Relaxed surfaces of Ni2GaSi (P21/m)

Miller indices refer to the conventional cell with roughly a = 5.2 Å, b = 3.2 Å, c = 5.8 Å, beta = 90.3°. A slab's termination, or an adsorbate's site, needn't be the most stable one. Unless it was free, the lattice is the bulk crystal's, which may come from another functional.

A (011) slab (8 Ga, 16 Ni and 8 Si atoms), relaxed in PBEsol:
32
Lattice="5.3991 0 0 -0.0251 6.6887 0 0 0 23.9345" pbc="T T F"
Ga 1.681 0.734 7.183
Si 0.965 4.089 7.295
Ni 2.696 5.366 7.734
Ni 5.381 2.162 7.842
Ni 2.591 2.781 8.049
Ni 0.025 5.97 8.036
Si 4.305 4.076 8.633
Ga 3.734 0.726 8.679
Si 1.023 2.654 9.775
Ga 1.692 5.992 9.8
Ni 2.774 3.914 10.406
Ni 5.387 0.759 10.464
Ni 5.368 4.548 10.625
Ni 2.64 1.358 10.796
Si 4.383 2.65 11.465
Ga 3.727 5.994 11.505
Ga 1.621 4.541 12.429
Si 0.991 1.195 12.47
Ni 2.734 2.487 13.138
Ni -0.02 5.986 13.309
Ni 5.386 3.087 13.471
Ni 2.575 6.62 13.529
Ga 3.657 4.542 14.134
Si 4.351 1.192 14.159
Ga 1.64 3.12 15.255
Si 1.044 6.459 15.301
Ni 2.783 1.065 15.886
Ni 5.323 4.564 15.898
Ni 5.392 1.684 16.092
Ni 2.653 5.168 16.2
Si 4.384 6.446 16.639
Ga 3.693 3.112 16.752

A (11-1) slab (10 Ga, 20 Ni and 10 Si atoms), relaxed in PBEsol:
40
Lattice="6.2176 0 0 -1.551 6.5064 0 0 0 25.9864" pbc="T T F"
Si 0.094 3.717 7.816
Ga 3.93 0.923 7.888
Ni 2.221 2.619 7.919
Si 3.883 4.106 7.995
Ga -0.133 6.42 8.128
Ni 1.794 5.09 8.169
Ni 0.057 1.682 8.64
Ni 3.802 6.074 9.208
Ni 4.234 2.508 9.651
Ga 2.019 1.914 10.183
Ni 0.409 3.701 10.215
Si 1.964 5.35 10.461
Si 4.498 4.472 10.602
Ni -0.22 6.142 10.744
Ga 5.746 1.272 10.945
Ni 3.51 0.801 11.671
Ni 2.812 3.556 11.801
Ga 0.582 3.065 12.626
Ni 5.078 4.771 12.773
Si 2.88 5.543 12.971
Si 0.358 6.447 13.015
Ni 5.929 0.713 13.213
Ga 4.207 2.419 13.361
Ni 1.977 1.928 14.185
Ni 1.279 4.683 14.316
Ga -0.957 4.212 15.042
Ni 3.458 5.848 15.243
Si 0.291 1.012 15.385
Si 2.825 0.134 15.525
Ni 4.38 1.783 15.771
Ga 2.77 3.57 15.803
Ni 0.555 2.976 16.335
Ni -0.564 5.916 16.778
Ni 4.733 3.802 17.347
Ni 2.996 0.394 17.817
Ga 3.372 5.57 17.858
Si 0.906 1.378 17.991
Ni 2.568 2.865 18.067
Ga 0.859 4.561 18.098
Si 4.695 1.767 18.17
